Relaxed surfaces of PbAu2F8 (I-4)

Miller indices refer to the conventional cell with roughly a = 9.6 Å, c = 7.4 Å. A slab's termination, or an adsorbate's site, needn't be the most stable one. Unless it was free, the lattice is the bulk crystal's, which may come from another functional.

A (101) slab (8 Au, 32 F and 4 Pb atoms), relaxed in r2SCAN with the first 18 atoms held:
44
Lattice="7.7162 0 0 1.7355 7.5185 0 0 0 27.3835" pbc="T T F"
Au 1.672 3.354 11.324
F 2.074 1.472 11.531
F 3.437 3.87 11.875
Pb 0 0 12.216
F 6.739 5.97 12.51
F 5.732 3.424 13.032
F 4.093 6.62 12.97
Au 5.807 7.382 13.459
F 8.061 2.165 13.675
F 1.66 5.408 13.79
F 5.815 0.538 13.958
F 3.172 1.304 14.352
Au 6.934 3.492 14.527
F 2.452 7.479 15.271
F 3.091 3.678 15.429
F 5.884 4.858 15.408
Au 2.754 5.567 15.378
F 8.1 3.533 16.075
F 1.815 6.153 7.386
F 3.575 0.25 8.012
F 4.141 4.872 8.351
Au 2.924 6.279 8.904
F 4.208 2.42 9.514
Au 4.631 0.532 9.555
F 6.796 6.164 9.575
F 0.038 0.115 9.702
Pb 5.436 4.339 10.439
F 4.062 6.37 10.507
F 7.598 2.849 10.819
F 1.256 5.231 11.114
F 5.631 0.865 11.224
Pb 2.086 1.721 16.404
F 3.816 5.808 16.997
F 4.133 0.119 17.064
F 8.152 6.353 17.315
Au 5.963 0.703 17.362
F 5.435 2.577 17.367
F 7.76 1.227 17.767
Pb 5.997 4.922 17.818
F 2.656 2.877 18.495
F 8.045 4.233 19.121
Au 2.228 4.606 19.299
F 4.14 4.909 19.514
F 1.82 6.292 20.068

A (110) slab (8 Au, 32 F and 4 Pb atoms), relaxed in r2SCAN with the first 20 atoms held:
44
Lattice="7.3189 0 0 3.6595 6.7932 0 0 0 29.0629" pbc="T T F"
F 3.479 0.489 11.884
Au 6.428 0.409 11.951
F 7.021 2.093 12.653
Pb 1.83 3.397 12.7
F 7.021 4.7 12.746
Au 6.428 6.385 13.448
F 3.479 6.305 13.515
F 3.957 3.35 14.003
F 2.105 1.273 14.148
F 8.874 4.845 14.823
F 5.235 1.037 14.864
F 5.744 5.561 15.06
F 7.499 2.581 15.608
Au 4.551 2.648 15.688
Pb 0 0 16.096
Au 8.21 4.145 16.505
F 3.84 4.212 16.585
F 2.084 1.233 17.133
F 8.894 5.757 17.329
F 5.214 1.948 17.369
F 7.702 3.662 7.254
F 1.642 1.246 7.914
F 5.319 5.164 8.275
F 3.977 2.675 8.735
Au 8.25 2.794 8.836
Pb 3.23 0.133 9.441
Au 4.586 4.187 9.764
F 7.563 4.295 9.85
F 5.742 1.211 10.339
F 1.572 1.858 10.46
F 5.164 5.759 10.77
F 3.89 3.275 11.317
F 9.476 5.494 11.274
F 5.65 5.458 17.864
F 7.599 3.456 18.203
F 7.161 0.459 18.575
Au 2.752 0.248 18.673
Pb 5.424 3.348 19.391
F 3.482 1.848 19.487
F 3.42 4.699 19.731
F 6.98 5.945 20.137
Au 10.222 6.483 20.282
F 6.087 1.489 20.824
F 9.68 5.783 21.947

A (112) slab (16 Au, 64 F and 8 Pb atoms), relaxed in r2SCAN with the first 33 atoms held:
88
Lattice="7.7162 0 0 0 13.5865 0 0 0 27.3059" pbc="T T F"
F 7.201 11.006 11.608
Pb 0 0 11.681
Pb 3.858 10.19 11.681
F 0.345 2.581 12.071
Au 2.754 6.385 12.152
Au 6.934 4.145 12.272
F 5.858 8.741 12.446
F 5.884 5.757 12.483
F 5.003 12.313 12.61
Au 7.653 9.442 12.659
F 2.357 13.098 12.746
Au 4.072 0.409 12.862
F 1.701 10.144 12.936
F 5.815 1.233 13.024
F 3.091 4.7 13.008
F 3.172 2.093 13.051
F 3.794 7.282 13.52
F 0.384 4.845 13.653
F 0.338 7.83 13.652
F 7.64 12.354 14.007
F 3.997 10.236 14.172
F 0.717 1.273 14.458
F 5.465 4.212 14.829
Pb 2.123 3.397 14.903
Pb 5.981 6.793 14.903
F 6.326 9.374 15.293
Au 1.019 13.178 15.374
Au 5.198 10.938 15.494
F 4.122 1.948 15.668
F 4.148 12.55 15.705
F 3.268 5.52 15.832
Au 5.918 2.648 15.881
F 0.622 6.305 15.968
F 0.13 10.352 7.5
F 3.974 5.306 7.718
F 3.362 12.436 7.785
F 4.222 1.408 8.103
F 1.324 4.413 8.238
Pb 5.3 3.59 8.56
Pb 2.304 6.665 8.584
F 7.555 2.21 8.737
F 2.345 9.4 8.779
Au 1.147 10.927 8.993
Au 4.532 13.292 9.01
Au 1.586 2.788 9.276
F 0.017 12.479 9.305
F 6.749 5.502 9.379
F 0.112 7.959 9.371
Au 6.055 7.298 9.637
F 5.335 9.06 9.805
F 3.332 3.413 9.86
F 4.869 11.62 9.89
F 4.273 6.591 9.972
F 5.693 0.618 10.302
F 1.842 1.146 10.255
F 2.17 11.561 10.547
F 1.725 5.571 10.709
F 5.724 3.46 10.932
F 2.422 8.061 11.236
Au 2.336 7.198 16.109
F 7.678 3.361 16.157
F 4.079 8.042 16.249
F 1.463 8.899 16.297
F 1.357 11.511 16.272
F 2.033 0.514 16.737
F 6.352 1.022 16.825
F 6.348 11.66 16.879
F 5.741 5.854 17.203
F 2.327 3.464 17.493
Pb 4.23 0.122 18.004
Pb 0.343 10.144 18.083
F 7.495 7.691 18.278
F 3.674 11.306 18.387
F 4.631 2.489 18.551
Au 3.706 4.203 18.59
F 2.828 5.888 18.631
Au 6.382 6.308 19.005
F 2.224 9.145 19.224
Au 4.095 9.626 19.298
Au 0.432 0.4 19.422
F 5.959 10.117 19.395
F 0.904 12.081 19.383
F 6.262 13.513 19.423
F 2.328 0.82 19.482
F 7.713 2.241 19.47
F 5.17 4.903 19.756
F 4.49 7.983 20.155
F 7.026 6.678 20.738

A (121) slab (12 Au, 48 F and 6 Pb atoms), relaxed in r2SCAN with the first 25 atoms held:
66
Lattice="7.7162 0 0 -2.5096 11.8137 0 0 0 26.5097" pbc="T T F"
F 2.452 5.002 11.587
F 4.908 6.624 11.725
F -0.248 9.119 11.828
F 2.08 7.707 11.889
Au 2.754 3.286 12.436
F -0.165 6.152 12.444
F 5.172 10.078 12.615
F 2.955 11.66 12.674
F 0.384 1.172 12.832
F 5.884 2.654 12.759
Au 5.807 5.811 13.212
F 3.091 1.617 13.322
Au 3.408 9.9 13.348
Pb -0.387 11.131 13.299
F 1.66 3.93 13.896
F 4.093 5.389 14.012
F 1.613 9.672 14.044
F 3.809 8.161 14.096
Au 6.934 1.9 14.199
Pb 1.736 6.542 14.225
F -0.451 7.954 14.62
F -0.978 5.05 14.733
F -1.793 10.274 15.292
F 3.172 0.082 15.43
F 5.732 2.577 15.534
F 5.311 9.483 7.068
F 1.42 1.177 8.036
F 4.004 11.666 8.202
Au 4.416 9.839 8.687
F 4.038 0.931 8.811
F 1.712 4.755 8.967
F -0.594 6.27 9.001
F -0.092 9.303 9.13
F 2.168 7.687 9.174
F 4.848 8.03 9.266
Au 2.307 0.486 9.552
Au -0.105 4.528 9.6
Pb 3.808 5.954 9.628
F 5.779 4.287 10.181
Pb 5.997 0.938 10.344
F 0.29 2.748 10.276
F 3.413 10.287 10.337
F -1.891 11.799 10.387
Au 0.946 8.46 10.476
F 3.775 2.702 10.927
F 0.744 11.611 11.143
F 0.391 1.216 15.632
F 3.37 11.53 15.976
Au -1.555 8.504 16.096
F 3.492 6.744 16.213
F 1.219 5.274 16.413
Pb 5 4.734 16.63
F -1.359 6.783 16.935
F 2.96 3.259 16.976
Au 1.702 11.384 16.961
F 1.508 8.464 17.077
Au 1.109 3.616 17.39
Pb -2.433 11.616 17.531
F 5.057 9.127 17.557
F -0.74 3.974 17.846
F 0.019 11.187 17.907
Au 2.665 7.193 17.954
F 0.982 1.964 18.384
F 2.858 11.024 18.473
F 3.847 5.81 18.663
F 1.896 7.582 19.633

A (101) slab (8 Au, 32 F and 4 Pb atoms), relaxed in r2SCAN with the first 21 atoms held:
44
Lattice="7.7162 0 0 1.7355 7.5185 0 0 0 28.3486" pbc="T T F"
Pb 0 0 11.458
F 6.739 5.97 11.752
F 4.093 6.62 12.211
F 5.732 3.424 12.274
Au 5.807 7.382 12.7
F 8.061 2.165 12.917
F 1.66 5.408 13.032
F 5.815 0.538 13.2
F 3.172 1.304 13.593
Au 6.934 3.492 13.768
F 2.452 7.479 14.513
F 5.884 4.858 14.65
Au 2.754 5.567 14.62
F 3.091 3.678 14.671
F 8.1 3.533 15.317
Pb 2.123 1.688 15.825
F 4.122 0.052 15.895
F 5.465 2.457 16.108
F 3.794 5.791 16.24
Au 5.918 0.593 16.388
F 8.054 6.23 16.595
F 2.898 1.889 8.15
F 5.382 2.728 8.805
Au 4.397 1.071 8.984
F 5.154 6.93 9.195
F 7.532 4.336 9.646
F 5.961 0.249 9.824
F 2.338 5.44 10.147
F 0.836 1.85 10.172
Au 1.55 3.65 10.213
Pb 5.214 4.656 10.328
F 3.283 3.017 10.811
F 7.674 1.135 16.925
F 2.898 3.266 17.429
Pb 5.961 4.955 17.458
F 2.308 0.541 17.93
F 8.075 4.094 18.337
Au 2.204 4.641 18.673
F 6.363 6.85 18.736
F 4.063 5.132 18.994
Au 3.512 0.799 19.458
F 1.59 6.009 19.812
F 2.46 2.238 20.098
F 4.705 1.014 20.897

A (111) slab (20 Au, 80 F and 10 Pb atoms), relaxed in r2SCAN with the first 51 atoms held:
110
Lattice="12.0773 0 0 -4.4353 11.2335 0 0 0 28.6743" pbc="T T F"
F 11.01 2.266 11.401
F 4.971 5.425 11.506
F 1.617 10.237 11.511
F -1.153 10.491 11.689
Au 9.436 5 11.937
F 6.617 7.878 12.189
Pb 1.109 3.354 12.276
Au 10.056 0.881 12.365
F -0.94 4.692 12.768
F 1.286 6.75 12.8
F 6.935 1.143 13.022
F 8.578 3.634 13.006
F -1.373 7.66 13.208
F 4.203 2.236 13.285
F 4.709 10.698 13.284
F 3.294 8.506 13.351
Pb 6.039 4.108 13.52
F 2.951 4.668 13.525
Au 3.101 6.6 13.462
F 1.655 1.23 13.645
F 7.629 9.989 13.689
Au 7.6 8.059 13.827
F 0.536 9.391 13.89
F 11.01 1.317 13.996
F 7.656 6.129 14.001
F 4.886 6.383 14.178
Au 3.397 0.892 14.426
F 0.579 3.77 14.679
Pb 2.712 10.479 14.765
Au -0.418 8.006 14.855
F 5.099 0.583 15.257
F 7.325 2.642 15.289
F 8.538 8.268 15.511
F -1.896 10.76 15.496
F 4.665 3.551 15.698
F 9.333 4.398 15.841
F -1.33 6.589 15.773
F 5.806 9.361 15.774
Pb 0 0 16.01
F 8.99 0.56 16.014
Au 9.14 2.492 15.952
F 3.258 8.355 16.134
F 1.59 5.881 16.178
Au 1.561 3.951 16.317
F 6.575 5.283 16.38
F 1.617 2.021 16.491
F 0.536 8.443 16.485
F 10.925 2.275 16.668
Au 5 8.018 16.916
F 2.182 10.896 17.168
Pb 8.751 6.371 17.255
F 7.624 4.484 5.973
F 8.843 2.188 6.99
F -1.041 4.854 7.203
Au 8.368 3.962 7.621
F 2.949 4.617 8.329
F 7.954 5.729 8.305
F 3.99 10.682 8.334
Pb 10.27 1.279 8.76
Au -0.07 5.015 8.831
F -0.048 6.95 8.765
F -0.07 3.07 8.946
F 1.526 9.356 8.925
F 4.996 6.366 8.982
F 9.153 3.316 9.333
Au 3.375 9.203 9.423
F 5.009 0.809 9.7
Au 3.975 4.97 9.887
Pb 7.031 7.313 9.888
F 7.495 10.828 9.924
F 5.235 8.999 9.956
F 0.868 5.222 10.54
F 2.728 7.73 10.526
F 9.068 0.556 10.726
F -2.955 8.752 10.677
F 3.061 3.559 10.814
F -1.847 6.336 10.796
Au -2.86 10.682 10.812
F 1.669 1.362 10.871
Pb 0.264 8.167 10.947
F 5.976 2.878 11.23
F 7.678 5.363 11.169
Au 5.961 0.948 11.332
Au 5.611 3.94 17.375
F 6.702 7.735 17.759
F -3.156 9.916 17.788
F 4.153 6.651 17.99
F 2.428 4.11 18.059
Pb 1.771 7.472 18.249
F 6.45 10.988 18.224
F 7.814 1.818 18.373
F 4.664 2.59 18.385
F -1.635 7.773 18.418
Au -1.394 9.678 18.54
F 3.259 0.354 18.713
F 0.122 5.753 18.746
Au 3.335 11.176 18.726
F 0.623 1.818 18.834
F 9.693 4.674 18.783
F 6.581 4.481 18.923
F 3.28 9.224 19.023
F 0.363 9.35 19.269
Au -0.729 4.271 19.699
Au -0.078 0.208 19.761
Pb 2.655 2.405 19.834
F 8.861 0.19 20.258
F 10.556 2.809 20.601
F 0.953 3.947 20.628
F 7.042 9.861 20.647
F 1.219 0.703 21.124

A (112) slab (16 Au, 64 F and 8 Pb atoms), relaxed in r2SCAN with the first 50 atoms held:
88
Lattice="7.7162 0 0 0 13.5865 0 0 0 30.1749" pbc="T T F"
F 2.08 9.374 11.717
Au 4.49 13.178 11.798
Au 0.953 10.938 11.918
F 7.593 1.948 12.092
F 7.619 12.55 12.129
Au 1.672 2.648 12.306
F 6.739 5.52 12.256
F 4.093 6.305 12.393
Au 5.807 7.202 12.508
F 3.437 3.35 12.582
F 7.551 8.026 12.67
F 4.908 8.886 12.698
F 4.826 11.493 12.654
F 5.53 0.489 13.166
F 2.074 1.037 13.299
F 2.119 11.639 13.3
F 1.66 5.561 13.653
F 5.732 3.443 13.819
F 2.452 8.066 14.104
Pb 0 0 14.549
Pb 3.858 10.19 14.549
F 7.201 11.006 14.476
F 0.345 2.581 14.939
Au 2.754 6.385 15.02
Au 6.934 4.145 15.14
F 5.858 8.741 15.314
F 5.884 5.757 15.351
Au 7.653 9.442 15.527
F 5.003 12.313 15.478
F 2.357 13.098 15.614
Au 4.072 0.409 15.73
F 1.701 10.144 15.804
F 5.815 1.233 15.892
F 3.172 2.093 15.919
F 3.091 4.7 15.875
F 3.794 7.282 16.388
F 0.384 4.845 16.521
F 0.338 7.83 16.52
F 7.64 12.354 16.875
F 3.997 10.236 17.04
F 0.717 1.273 17.326
F 5.465 4.212 17.697
Pb 2.123 3.397 17.771
Pb 5.981 6.793 17.771
F 6.326 9.374 18.161
Au 1.019 13.178 18.242
Au 5.198 10.938 18.362
F 4.122 1.948 18.535
F 4.148 12.55 18.573
F 3.268 5.52 18.7
F 6.857 4.176 9.417
Au 5.983 5.907 9.529
F 4.324 4.925 9.639
F 7.706 6.824 9.656
F 5.042 7.559 9.71
F 3.392 12.32 10.512
F 7.51 10.246 10.588
F 4.221 1.293 10.874
F 1.272 4.249 11.297
Pb 5.557 3.206 11.418
Pb 1.671 6.922 11.501
Au 5.933 2.636 18.717
F 0.577 6.437 18.923
F 7.677 3.378 18.982
Au 2.366 7.194 19.071
F 1.343 11.503 19.146
F 4.165 7.929 19.189
F 1.548 8.9 19.402
F 2.022 0.507 19.609
F 6.376 1.011 19.654
F 6.37 11.659 19.73
F 2.313 3.353 20.188
Pb 4.211 0.249 20.892
Pb 0.357 10.302 21.032
F 3.748 11.34 21.183
F 4.646 2.561 21.378
Au 3.581 4.213 21.417
F 2.564 5.83 21.411
F 0.987 12.223 22.14
Au 0.431 0.531 22.262
F 2.312 1.007 22.331
F 5.98 10.118 22.304
F 6.283 13.562 22.254
F 7.646 2.341 22.379
F 2.158 9.48 22.404
Au 4.071 9.796 22.358
F 4.842 5.019 22.57
F 4.369 8.313 23.479

A (213) slab (20 Au, 80 F and 10 Pb atoms), relaxed in r2SCAN with the first 49 atoms held:
110
Lattice="7.7162 0 0 1.7355 20.6328 0 0 0 26.8916" pbc="T T F"
F 1.22 4.675 11.161
F 6.643 16.279 11.196
F 9.355 19.987 11.207
F 7.468 10.728 11.453
F 7.593 2.308 11.636
Pb 1.736 7.213 11.637
F 3.395 12.845 11.621
F 6.562 18.861 11.559
Au 1.672 2.966 11.956
F 3.855 18.904 12.22
F 3.437 3.616 12.339
F 6.739 5.81 12.356
F 2.08 9.701 12.425
F 5.53 0.699 12.469
F 4.188 15.25 12.457
F 4.093 6.564 12.613
F 2.074 1.219 12.685
Au 5.807 7.432 12.867
Au 0.953 11.215 12.868
Au 4.49 13.446 13.099
F 7.551 8.221 13.156
Pb 5.594 17.278 13.228
F 4.908 9.066 13.317
F 7.619 12.774 13.328
F 8.936 18.095 13.283
F 5.732 3.515 13.574
F 1.66 5.632 13.742
F 4.826 11.648 13.681
Pb 0 0 13.758
F 7.593 15.727 13.757
Au 1.672 16.386 14.077
F 2.119 11.691 14.342
F 0.345 2.488 14.547
F 3.437 17.036 14.46
F 6.739 19.23 14.477
F 2.452 8.037 14.578
F 5.53 14.118 14.59
F 4.093 19.984 14.734
F 2.074 14.639 14.807
Au 4.072 0.219 14.988
Au 6.934 4.002 14.989
Au 2.754 6.233 15.221
F 5.815 1.008 15.277
Pb 3.858 10.065 15.349
F 3.172 1.853 15.439
F 5.884 5.561 15.45
F 7.201 10.882 15.404
F 5.732 16.934 15.696
F 3.091 4.435 15.802
F 1.806 4.768 7.208
F 5.033 6.529 7.493
F 5.72 9.181 7.987
F 4.057 3.842 8.609
Au 2.77 5.261 8.76
Au 6.117 7.414 8.756
F 3.298 12.179 8.918
F 1.7 9.922 8.973
F 1.542 6.749 9.15
Pb 7.182 10.739 9.17
F 1.532 17.901 9.315
F 6.537 5.736 9.567
F 5.038 19.982 9.629
Au 3.432 10.4 9.685
F 7.214 8.481 10.034
F 8.413 13.059 9.991
F 5.77 13.967 10.037
Pb 3.39 14.614 9.958
F 3.83 16.886 10.302
F 4.148 1.842 10.407
F 3.753 5.779 10.373
F 3.614 8.62 10.391
F 5.156 10.873 10.405
Au 7.492 14.656 10.646
Au 2.69 18.447 10.729
Au 4.441 0.019 11.005
Pb 5.417 3.824 11.049
F 1.507 15.305 11.249
F 1.706 18.97 15.806
F 5.914 8.546 15.979
Pb 7.716 13.769 15.96
Au 7.72 9.21 16.211
F 0.477 0.909 16.521
F 8.035 4.487 16.51
F 1.764 9.912 16.571
F 3.818 6.924 16.684
F 4.504 11.78 16.849
F 8.01 15.879 16.781
F 8.184 7.483 16.923
F 2.033 13.059 17.143
Au 6.971 17.565 17.07
Au 3.896 13.617 17.274
F 6.01 19.19 17.258
Au 2.698 19.788 17.281
F 5.763 14.117 17.434
Pb 2.127 2.481 17.579
F 3.341 15.367 17.665
Pb 6.099 6.135 17.838
F 5.452 3.913 17.891
F 3.251 18.12 17.968
F 4.285 1.454 18.085
F 8.163 18.123 18.425
Au 6.049 2.115 18.49
F 1.943 0.196 18.595
F 7.795 2.816 18.929
F 6.595 0.399 19.038
F 2.644 4.308 19.204
F 8.098 5.905 19.265
Au 2.301 6.223 19.308
F 4.222 6.511 19.404
F 1.99 8.094 19.41

A (332) slab (24 Au, 96 F and 12 Pb atoms), relaxed in r2SCAN with the first 53 atoms held:
132
Lattice="12.9102 0 0 0 13.5865 0 0 0 28.1951" pbc="T T F"
F 3.906 1.233 11.597
F 1.757 10.236 11.685
F 6.328 2.581 11.892
F 11.352 11.493 12.149
F 8.571 8.066 12.22
F 11.401 8.886 12.227
Au 5.681 9.442 12.198
Au 12.275 7.202 12.512
F 0.297 5.52 12.759
F 11.705 0.489 12.944
F 1.12 1.948 13.043
F 2.702 4.212 12.987
F 1.124 12.55 13.088
Au 8.375 6.385 13.165
F 5.572 4.845 13.283
Pb 3.112 6.793 13.308
F 5.533 7.83 13.259
F 7.072 10.144 13.319
Pb 9.567 10.19 13.308
Au 2.139 10.938 13.429
F 4.997 12.354 13.36
F 0.794 8.026 13.523
F 7.735 13.098 13.482
F 11.555 3.443 13.61
F 3.216 9.374 13.818
F 5.459 1.273 14.146
Au 2.569 2.648 14.124
F 8.24 4.7 14.074
F 8.289 2.093 14.153
Au 9.163 0.409 14.438
F 10.095 12.313 14.684
F 8.593 7.282 14.869
F 12.5 11.006 14.912
F 10.922 5.757 15.014
F 10.918 8.741 14.968
Au 5.263 13.178 15.091
Pb 0 0 15.233
F 2.421 1.037 15.185
F 3.96 3.35 15.244
Pb 6.455 3.397 15.233
F 2.46 11.639 15.208
F 1.885 5.561 15.286
F 10.593 1.233 15.448
Au 11.937 4.145 15.355
F 4.623 6.305 15.407
F 8.444 10.236 15.536
F 0.104 2.581 15.743
Au 12.367 9.442 16.05
F 5.128 11.493 16
F 2.347 8.066 16.071
F 5.177 8.886 16.078
Au 6.051 7.202 16.363
F 6.983 5.52 16.61
F 5.46 8.181 6.291
F 12.007 10.079 6.686
F 10.227 8.078 7.49
F 1.716 5.762 7.592
F 7.492 6.84 7.666
F 8.216 10.321 7.853
Au 6.224 8.265 8.01
Au 11.919 8.814 8.084
F 5.033 9.759 8.416
F 3.039 7.817 8.792
F 0.705 9.481 8.773
F 8.651 4.242 9.068
F 7.403 12.548 9.29
F 7.233 1.795 9.438
Au 1.816 6.42 9.354
Pb 9.208 6.989 9.432
Pb 2.911 10.118 9.43
F 11.791 7.48 9.513
Au 8.483 10.966 9.613
F 11.093 12.294 9.572
F 1.327 12.822 9.556
F 4.805 3.467 9.766
F 7.059 8.277 9.806
F 0.599 5.007 9.905
F 9.586 9.414 10.016
Au 8.741 2.711 10.22
F 11.576 1.301 10.316
F 1.519 1.902 10.315
Au 2.577 0.294 10.544
F 3.687 12.309 10.717
F 10.256 3.594 11.054
F 4.194 8.803 11.125
F 5.865 10.996 11.084
Pb 6.489 0.136 11.222
F 4.135 5.709 11.205
F 1.887 7.18 11.179
Au 11.443 13.171 11.215
Pb 12.663 3.276 11.321
F 8.782 1.14 11.396
Au 5.209 4.125 11.489
F 8.042 5.548 11.484
F 8.701 11.635 11.455
F 10.815 6.28 11.656
F 5.51 0.532 16.803
Pb 9.781 7.052 16.832
F 7.728 12.62 16.771
Pb 3.306 10.162 16.93
Au 2.196 6.389 17.021
F 8.03 2.001 17.13
F 12.184 7.844 17.129
F 9.426 4.45 17.161
F 12.287 4.749 17.19
F 0.854 10.155 17.171
F 7.505 8.037 17.34
Au 8.727 11.03 17.266
F 11.644 12.493 17.375
F 1.637 13.039 17.412
F 5.485 3.184 17.55
F 9.79 9.471 17.725
F 12.096 1.589 17.855
F 2.052 4.705 17.972
Au 9.428 2.831 18.213
Au 3.074 0.25 18.426
F 2.177 1.966 18.37
F 3.959 12.122 18.509
F 4.953 5.695 18.588
F 2.498 7.357 18.641
Pb 6.952 0.386 18.733
Au 12.183 13.518 18.933
Pb 0.321 3.338 18.981
F 8.846 11.87 18.999
F 9.371 1.184 19.218
Au 5.933 4.169 19.175
F 4.541 0.984 19.446
F 10.777 3.609 19.353
F 6.954 2.578 19.745
F 12.322 11.955 19.98
F 12.815 1.112 20.342
F 6.409 5.083 20.767

A (211) slab (12 Au, 48 F and 6 Pb atoms), relaxed in r2SCAN with the first 25 atoms held:
66
Lattice="7.7162 0 0 2.5096 11.8137 0 0 0 27.1187" pbc="T T F"
F 5.223 11.786 11.477
F 7.868 11.223 12.041
F 5.597 2.142 12.178
F 2.89 2.754 12.431
Au 6.763 3.675 12.4
F 6.103 7.432 12.355
F 9.509 8.81 12.498
F 7.965 5.16 12.585
Au 6.154 10.613 12.709
Au 4.308 6.855 12.805
Pb 0 0 13.053
F 2.544 6.225 13.22
F 4.411 10.006 13.29
F 7.813 2.575 13.597
Pb 8.103 7.225 13.98
F 7.053 9.489 13.978
F 2.187 0.85 14.248
Au 3.226 2.485 14.301
F 4.321 4.077 14.412
F 5.643 0.427 14.62
F 4.761 6.816 14.689
F 2.165 10.01 14.94
F 6.958 5.244 15.183
F 1.888 4.681 15.746
F 2.126 7.414 15.883
F 6.274 10.812 6.586
F 7.468 1.347 7.299
F 5.638 8.297 7.618
F 2.734 7.114 8.334
Au 6.229 10.021 8.292
F 8.12 5.581 8.536
F 8.89 9.368 8.74
Au 2.32 5.313 8.759
F 1.84 0.697 8.938
F 4.216 4.961 8.921
F 6.953 11.667 9.048
Au 7.759 1.409 9.157
F 1.978 3.455 9.257
F 6.007 2.217 9.383
Pb 6.095 6.715 9.428
Pb 3.69 1.815 10.079
F 6.138 9.131 10.063
F 8.245 7.375 10.55
Au 9.222 9.055 10.58
F 2.518 10.696 10.754
F 3.89 6.984 10.946
F 0.393 1.515 11.11
F 5.68 4.759 11.232
F 0.287 0.858 15.873
F 7.01 7.928 16.116
Au 3.271 8.94 16.115
F 3.452 2.219 16.239
Au 7.898 4.033 16.372
F 4.505 10.418 16.371
Au 6.224 0.335 16.479
Pb 4.514 5.403 16.513
F 6.147 3.412 16.92
F 6.972 11.668 17.128
F 4.32 7.803 17.283
Pb 2.095 0.663 17.446
F 1.088 2.889 17.644
F 6.377 6.012 17.942
F 8.725 9.105 17.913
Au 7.563 7.589 17.951
F 7.036 0.264 18.226
F 8.086 7.217 19.737

A (312) slab (20 Au, 80 F and 10 Pb atoms), relaxed in r2SCAN with the first 48 atoms held:
110
Lattice="7.7162 0 0 0.7741 18.7261 0 0 0 28.0236" pbc="T T F"
F 6.133 18.347 11.493
F 0.451 7.743 11.604
F 0.808 13.214 11.66
F 5.636 5.005 11.757
F 3.907 7.254 11.885
Au 1.491 9.335 11.979
Au 4.418 17.617 12.026
F 5.597 2.273 12.168
F 2.585 10.874 12.403
F 2.89 2.823 12.537
F 2.675 16.907 12.476
Pb 0 0 12.602
Pb 6.368 14.045 12.602
Au 6.763 3.732 12.688
F 5.318 16.264 13.048
F 0.248 5.151 13.164
F 3.025 13.503 13.217
F 6.103 7.423 13.388
F 5.223 11.864 13.389
F 7.813 2.417 13.644
Au 4.308 6.768 13.715
F 1.793 8.745 13.801
F 7.868 11.202 13.83
F 2.187 0.597 13.941
F 2.544 6.069 13.997
F 8.145 16.585 14.095
F 5.643 0.108 14.222
Au 3.226 2.189 14.317
Au 6.154 10.471 14.364
F 8.107 13.853 14.505
F 4.321 3.728 14.741
F 4.411 9.761 14.813
Pb 0.387 6.899 14.94
Pb 2.51 11.58 14.94
F 5.399 14.403 14.874
Au 1.556 15.312 15.026
F 7.053 9.119 15.386
F 2.758 16.731 15.501
F 4.761 6.357 15.554
F 0.123 0.278 15.725
F 6.958 4.719 15.727
F 2.606 13.997 15.982
F 3.528 1.6 16.139
Au 6.818 18.348 16.052
F 1.888 4.056 16.168
F 4.696 12.177 16.279
F 5.053 17.649 16.335
F 2.165 9.439 16.432
F 7.498 1.989 7.141
F 7.477 16.905 7.999
F 6.126 11.844 8.248
F 1.978 1.668 8.711
F 6.211 9.109 8.762
Au 7.775 1.869 8.999
F 0.535 6.559 9.244
F 3.165 7.588 9.162
F 5.862 2.092 9.272
Au 2.343 5.899 9.5
F 2.099 14.517 9.623
F 6.643 14.776 9.561
F 4.108 5.117 9.651
Au 6.062 10.767 9.784
Au 7.635 16.369 9.796
F 1.654 4.131 9.946
Pb 3.642 2.516 10.209
F 1.149 9.954 10.221
F 0.92 17.996 10.24
Pb 6.121 7.335 10.339
F 5.866 12.352 10.858
F 0.382 1.818 10.957
F 2.769 0.327 11.064
F 4.337 14.702 11.16
F 5.982 9.538 11.351
Au 2.562 13.972 11.375
F 7.793 15.904 11.693
Au 0.19 3.305 16.667
Au 5.663 13.793 16.658
F 2.151 6.707 16.803
F 7.876 11.806 16.988
F 6.164 2.56 17.087
F 7.02 7.19 17.146
F 6.741 15.377 17.084
Pb 2.93 18.546 17.113
Pb 4.523 4.529 17.187
Au 3.266 8.158 17.39
F 1.103 1.955 17.707
F 2.74 11.886 17.922
F 7.263 17.963 17.92
F 4.461 9.578 18.001
F 4.301 6.831 18.339
F 5.832 13.215 18.532
F 6.42 4.986 18.617
Au 1.017 11.29 18.632
F 1.665 16.51 18.555
Au 7.549 6.572 18.914
F 4.421 15.824 18.872
F 4.179 2.786 19.043
F 3.5 0.105 19.11
F 0.956 8.109 19.135
Au 2.677 15.011 19.34
Pb 6.83 16.149 19.321
F 7.029 10.776 19.386
Pb 4.53 11.361 19.487
Au 5.004 1.194 19.754
F 0.908 14.288 19.774
F 2.07 10.815 20.196
F 3.615 13.526 20.215
F 6.476 2.195 20.382
F 6.543 18.271 20.493
F 0.326 5.955 20.637
